Relaxed surfaces of GdBaFB3C3 (Cmce)

Miller indices refer to the conventional cell with roughly a = 30.4 Å, b = 5.4 Å, c = 5.4 Å. A slab's termination, or an adsorbate's site, needn't be the most stable one. Unless it was free, the lattice is the bulk crystal's, which may come from another functional.

A (821) slab (60 B, 20 Ba, 60 C, 20 F and 20 Gd atoms), relaxed in r2SCAN:
180
Lattice="11.9814 0 0 -1.1981 18.1514 0 0 0 26.115" pbc="T T F"
Ba 1.973 7.227 7.965
B 4.981 14.969 8.248
Gd 10.749 16.513 8.19
B 2.112 14.879 8.372
C 3.558 14.981 8.416
B 1.455 0.523 8.534
B 10.549 0.898 8.566
C 0.016 1.037 8.615
B 8.581 5.021 8.583
B 5.707 5.381 8.571
F 0.136 8.852 8.649
C 7.142 5.462 8.7
F 9.312 11.236 8.776
C 0.814 15.125 8.854
C 4.37 5.61 9.032
Ba 5.846 8.172 9.031
Ba 7.215 12.659 9.044
C 8.867 15.092 8.954
Gd 2.408 17.382 9.043
C 9.293 1.245 9.101
Gd 10.796 3.479 9.103
C 6.041 15.391 9.135
C 5.184 0.991 9.306
C 0.428 5.36 9.265
C 2.387 1.492 9.351
C 9.572 5.804 9.437
F 3.529 9.303 9.385
B 7.508 15.598 9.562
B 4.487 15.644 9.72
B 3.863 1.683 9.766
B 0.908 1.814 9.77
B 11.046 5.982 9.848
Ba 9.742 8.816 9.804
B 8.06 6.188 9.862
Gd 5.986 18.02 9.863
Gd 2.393 4.092 10.001
F 1.08 11.831 9.965
Ba 10.822 13.043 9.954
B 0.335 15.845 10.132
B 8.674 2.077 10.199
B 5.776 2.03 10.31
B 3.874 6.328 10.303
F 7.036 10.237 10.343
B 9.384 15.837 10.261
B 0.961 6.27 10.47
C 10.83 16.167 10.646
F 5.017 12.502 10.703
C 7.208 2.322 10.751
C 2.402 6.604 10.846
Ba 1.261 9.476 10.897
C 4.001 16.34 10.947
C 8.007 16.325 10.917
C 4.414 2.574 10.993
Gd 5.983 4.712 11.036
Ba 2.48 13.654 11.028
Gd 10.771 0.307 11.093
C 0.369 2.474 11.062
C -0.4 6.771 11.137
C 7.556 6.907 11.113
C 1.171 16.549 11.271
C 9.528 2.77 11.377
C 4.714 7.055 11.46
F 10.71 10.779 11.514
F 8.342 13.014 11.535
B 2.628 16.773 11.658
B 10.988 2.956 11.776
B 6.171 7.323 11.831
B -0.313 16.879 11.81
B 8.033 3.061 11.891
Gd 2.409 0.939 12.049
B 3.232 7.379 11.992
Ba 4.767 10.149 11.951
Gd 9.573 5.385 12.059
B 7.515 17.093 12.117
B 3.929 3.306 12.219
Ba 6.018 14.416 12.198
B 4.613 17.155 12.19
B 0.992 3.298 12.306
B 11.11 7.591 12.328
B 8.18 7.701 12.364
F -0.024 13.64 12.534
F 2.464 11.464 12.574
C 6.043 17.453 12.594
C 2.435 3.579 12.71
C 9.623 7.936 12.804
Ba 8.356 10.747 12.928
C 3.235 17.598 12.892
Gd 6.012 1.581 13.021
C 11.614 3.75 13.013
C -0.797 17.625 13.044
C 7.559 3.844 13.104
Gd 1.18 6.012 13.096
C 6.791 8.12 13.073
C 2.759 8.147 13.225
Ba 9.619 14.997 13.189
C 8.352 17.809 13.313
C 4.757 4.014 13.407
C -0.049 8.292 13.523
F 3.53 14.281 13.543
F 6.018 12.105 13.583
B 8.064 0.003 13.789
B 6.2 4.295 13.811
B 9.795 18.043 13.753
B 3.262 4.287 13.898
B 1.381 8.59 13.927
Ba -0.024 11.329 13.919
B 10.46 8.651 14
B 3.96 0.215 14.125
Gd 9.6 2.209 14.058
Gd 4.783 6.654 14.068
B 11.14 4.533 14.226
Ba 1.227 15.595 14.166
B 1.021 0.27 14.286
B 8.185 4.637 14.341
B 6.306 8.866 14.307
B 3.366 8.972 14.459
F 9.633 12.73 14.582
F 7.265 14.965 14.603
C 2.477 0.538 14.657
C 9.645 4.824 14.74
C 4.823 9.195 14.846
C 11.618 0.687 15.004
C 7.592 0.823 14.981
Gd 8.402 7.287 15.024
Gd 1.209 2.881 15.081
C 2.778 5.02 15.124
C 6.823 5.12 15.055
Ba 3.514 12.091 15.089
C 1.993 9.405 15.17
C 9.968 9.419 15.2
Ba 4.733 16.269 15.22
C 4.79 0.99 15.271
C -0.017 5.272 15.366
F 0.977 13.243 15.415
C 7.145 9.578 15.471
B 6.231 1.324 15.647
B 3.318 1.266 15.814
B 1.416 5.564 15.807
F 10.939 15.508 15.774
B 10.499 5.517 15.918
B 8.591 9.908 15.856
B 5.659 9.9 15.985
Gd 4.798 3.502 16.116
Ba 7.153 12.702 16.163
F 4.914 13.914 16.153
B 11.113 1.406 16.256
B 8.128 1.612 16.269
B 6.284 5.78 16.347
Gd 0.008 7.725 16.254
Ba 8.233 16.929 16.313
B 3.329 5.91 16.351
B 1.507 10.101 16.398
B 10.467 10.147 16.555
C 9.601 1.79 16.68
F 2.464 16.441 16.731
C 4.805 6.101 16.766
C 2.008 6.603 16.811
C 6.764 2.233 16.852
Gd 8.377 4.114 17.014
C 9.88 6.349 17.016
C -0.048 10.353 16.982
C 2.822 1.983 17.085
Gd 3.586 8.363 17.074
Ba 10.76 13.086 17.073
Ba 0.148 17.573 17.087
C 9.108 10.653 17.163
C 5.18 10.62 17.263
F 8.663 14.509 17.342
C 0.05 2.131 17.417
B 1.484 2.212 17.546
B 10.592 2.572 17.534
C 7.175 6.556 17.502
F 5.857 16.893 17.469
B 8.625 6.695 17.551
B 5.737 7.071 17.583
C 2.435 10.764 17.701
B 3.881 10.866 17.745
Gd 7.226 9.232 17.927
B 1.012 10.776 17.869
Ba 5.22 0.367 18.153

A (601) slab (36 B, 12 Ba, 36 C, 12 F and 12 Gd atoms), relaxed in r2SCAN with the first 54 atoms held:
108
Lattice="5.3583 0 0 -2.6791 22.2709 0 0 0 29.3213" pbc="T T F"
F 0 12.699 12.15
C 0.866 0.309 12.207
Ba 2.679 8.894 12.247
B -1.941 17.366 12.22
B 4.623 0.403 12.297
C 1.816 17.461 12.301
Gd 2.679 19.974 12.305
B 1.941 5.904 12.56
C 3.542 5.99 12.651
C -0.863 18.149 12.961
B 0.738 18.234 13.052
B 0.735 1.465 13.315
Gd 0 4.164 13.308
C 0.863 6.678 13.311
C 4.492 1.559 13.406
B -0.738 6.772 13.393
Ba 0 15.245 13.366
F 2.679 11.44 13.463
F 2.679 14.632 14.004
C 1.813 2.242 14.061
Ba 0 10.828 14.101
B -0.738 19.3 14.074
B 3.415 2.337 14.152
C 0.863 19.394 14.156
Gd 0 21.908 14.159
B 0.738 7.838 14.415
C -0.863 7.923 14.506
C -1.816 20.083 14.816
B 1.941 20.168 14.907
B 1.944 3.398 15.17
Gd 2.679 6.098 15.162
C 1.816 8.612 15.166
B 3.417 8.706 15.247
Ba 2.679 17.178 15.22
C 3.545 3.493 15.26
F 0 13.373 15.317
C 0.866 4.176 15.916
F 0 16.566 15.858
B -1.941 21.233 15.928
Gd 0 1.571 16.013
B 4.623 4.27 16.006
Ba 2.679 12.761 15.955
C 1.816 21.328 16.01
B 1.941 9.772 16.269
C 3.542 9.857 16.36
C -0.863 22.016 16.67
B 0.738 22.102 16.761
B 0.735 5.332 17.024
Gd 0 8.032 17.017
C 0.863 10.545 17.02
C 4.492 5.426 17.114
B -0.738 10.64 17.101
Ba 0 19.112 17.074
F 2.679 15.307 17.171
F 0.044 5.866 8.15
Ba 2.73 5.032 8.509
C 3.506 2.14 9.023
B 2.099 2.248 9.029
C 0.863 2.736 9.627
Gd 5.247 0.319 9.722
B 4.646 2.902 9.682
C 1.871 20.038 9.786
B -2.084 20.087 9.769
F 2.7 7.55 9.858
Ba 0.019 7.018 10.387
C -0.86 20.623 10.357
B 0.709 20.75 10.424
Gd 0.081 18.107 10.532
B -0.601 15.644 10.575
C 0.796 15.601 10.554
B 0.745 3.958 10.716
C 4.523 4.06 10.791
C -1.835 16.196 11.1
B 1.966 16.311 11.161
C 1.837 4.746 11.431
Gd 2.709 2.245 11.505
B 3.432 4.844 11.523
Ba 2.576 13.399 11.486
B -0.734 21.79 11.473
C 0.854 21.888 11.559
F 0.008 9.448 11.668
F 2.671 18.558 17.653
B 1.926 0.891 17.798
Gd 2.649 3.49 17.816
C 1.825 6.118 17.763
B 3.413 6.216 17.849
Ba 0.103 14.607 17.835
C 3.521 0.989 17.891
B 0.713 11.695 18.16
C -0.844 11.809 18.222
C 0.835 1.674 18.53
B 4.613 1.777 18.605
B 3.28 12.362 18.747
Gd 2.599 9.899 18.789
C 1.883 12.405 18.768
B 1.97 7.256 18.898
Ba 2.66 20.987 18.935
C 3.539 7.383 18.965
C 0.809 7.968 19.535
F -0.021 20.456 19.463
B 0.712 2.833 19.64
Gd 0.111 5.416 19.599
B -0.596 7.919 19.552
C 4.495 2.999 19.694
B 3.259 3.486 20.293
C 1.852 3.595 20.298
Ba 2.626 0.703 20.812
F 2.636 22.14 21.172

A (221) slab (60 B, 20 Ba, 60 C, 20 F and 20 Gd atoms, net moment 0.2 μB), relaxed in r2SCAN with the first 70 atoms held:
180
Lattice="11.9814 0 0 1.1982 15.5994 0 0 0 28.3397" pbc="T T F"
F 9.585 8.742 11.942
C 6.031 13.812 11.975
B 8.595 5.549 12.104
Ba 3.595 7.868 12.078
Gd 1.198 15.588 12.09
C 7.153 1.9 12.185
B 5.661 5.567 12.225
C 3.209 13.865 12.317
C 11.169 13.878 12.397
B 1.528 5.631 12.636
B 8.599 1.974 12.661
Gd 3.595 3.876 12.698
Ba 1.198 11.597 12.71
C 8.346 13.931 12.738
B 5.662 1.992 12.777
B 10.575 5.65 12.756
F 7.189 10.723 12.846
F 1.198 8.926 13.126
B 1.527 2.057 13.195
C 12.022 5.718 13.234
B 9.793 13.998 13.216
Gd 3.595 0.173 13.274
B 10.572 2.075 13.311
Ba 7.189 8.052 13.261
B 6.859 14.017 13.336
C 9.199 5.771 13.575
C 5.178 5.783 13.655
B 2.726 14.081 13.747
C 12.018 2.149 13.787
Gd 7.189 4.06 13.882
Ba 4.793 11.781 13.894
B 11.774 14.1 13.868
C 2.356 5.836 13.996
F 10.783 10.907 14.03
C 9.198 2.203 14.134
C 5.18 2.214 14.206
F 4.793 9.11 14.31
C 1.239 14.18 14.343
Ba 10.783 8.236 14.445
Gd 7.189 0.357 14.458
B 3.802 5.917 14.472
C 2.36 2.268 14.552
B 0.868 5.935 14.593
C 10.398 14.233 14.684
C 6.377 14.246 14.765
B 3.806 2.342 15.029
B 8.717 5.999 15.004
B 0.869 2.36 15.145
Gd 10.783 4.244 15.066
B 5.783 6.018 15.124
Ba 8.387 11.965 15.078
C 3.554 14.299 15.106
F 2.396 11.091 15.214
F 8.387 9.294 15.493
Gd 10.783 0.541 15.642
B 8.716 2.425 15.563
C 7.23 6.086 15.602
Ba 2.396 8.42 15.629
B 5.001 14.367 15.583
B 5.779 2.443 15.679
B 2.066 14.385 15.704
C 4.407 6.139 15.943
C 12.367 6.151 16.023
B 9.915 14.449 16.115
C 7.225 2.517 16.155
Gd 2.396 4.428 16.25
B 6.981 14.468 16.236
Ba 11.981 12.149 16.262
C 9.545 6.204 16.364
F 5.991 11.275 16.398
Gd 1.316 3.167 8.198
B 10.99 4.684 8.203
B 8.123 5.07 8.316
F 4.429 9.906 8.416
C 9.561 5.069 8.462
Ba 4.452 7.187 8.515
Gd 2.626 15.137 8.736
C 6.781 5.113 8.805
B 8.11 1.311 8.907
C 2.823 4.774 8.963
B 10.867 0.491 9.098
C 9.539 1.31 9.091
Gd 4.814 3.306 9.192
Ba 2.252 11.051 9.177
C 11.972 5.12 9.283
C 2.808 1.458 9.425
C 6.745 1.456 9.355
B 12.082 14.345 9.361
B 9.341 13.45 9.464
F 8.209 10.042 9.634
C 10.774 13.533 9.592
B 1.455 5.147 9.748
F 2.389 8.421 9.736
C 11.952 1.479 9.827
B 10.459 5.285 9.837
Ba 8.311 7.516 9.792
Gd 6.055 15.21 9.757
C 7.988 13.501 9.929
C 4.013 13.688 9.976
Ba 5.974 11.213 10.111
B 1.436 1.579 10.33
Gd 8.398 3.47 10.321
B 6.307 5.255 10.266
C 1.178 13.638 10.342
B 10.462 1.739 10.361
B 3.376 5.186 10.398
F 12.131 10.283 10.609
F 5.869 8.475 10.715
B 6.318 1.683 10.82
B 2.638 13.706 10.836
B 3.375 1.705 10.909
C 4.828 5.312 10.87
Ba 12.064 7.65 10.877
B 11.66 13.562 10.959
Gd 9.632 15.452 10.981
C 2.015 5.397 11.218
C 9.966 5.442 11.276
C 4.828 1.774 11.41
Ba 9.631 11.326 11.416
B 7.525 13.726 11.378
Gd 11.957 3.627 11.502
B 4.581 13.746 11.472
C 7.143 5.478 11.629
F 3.543 10.596 11.588
C 2.028 1.851 11.777
C 9.983 1.862 11.837
C 4.404 2.564 16.511
C 0.403 2.59 16.568
F 12.026 9.474 16.643
C 8.437 14.554 16.715
B 10.992 6.38 16.838
Gd 2.358 0.731 16.873
C 9.549 2.635 16.884
Ba 5.949 8.707 16.905
B 8.09 6.284 16.961
C 1.608 14.645 17.121
C 5.61 14.573 17.067
B 10.992 2.733 17.371
Gd 6.031 4.583 17.408
B 3.922 6.374 17.356
C 10.762 14.7 17.439
B 8.101 2.726 17.52
B 0.889 6.385 17.545
F 9.64 11.526 17.537
Ba 3.48 12.315 17.5
F 3.443 9.68 17.713
B 3.898 2.784 17.922
B 12.207 14.757 17.93
Gd 6.037 0.883 18.022
C 2.369 6.476 17.969
B 0.864 2.85 18.135
B 9.315 14.761 18.071
Ba 9.558 8.825 18.167
C 11.523 6.676 18.295
C 7.55 6.522 18.366
C 2.351 2.882 18.532
Ba 7.288 12.465 18.538
B 5.121 14.724 18.489
Gd 9.871 4.842 18.625
F 1.164 11.548 18.581
F 7.281 9.964 18.736
B 2.09 14.851 18.692
C 11.441 2.986 18.832
C 4.833 6.594 18.811
C 7.54 2.931 18.919
B 6.274 6.631 18.927
B 3.414 6.532 18.968
C 3.565 14.824 19.123
Gd 9.863 1.136 19.207
Ba 1.141 8.918 19.169
C 4.813 2.984 19.351
C 12.698 15.008 19.395
B 3.385 3.02 19.53
B 6.258 3.023 19.487
C 8.768 14.855 19.496
F 11.013 10.143 19.937
Ba 11.122 12.857 19.875
C 6.036 14.872 19.928
B 7.48 14.891 20.052
B 4.608 14.953 20.1
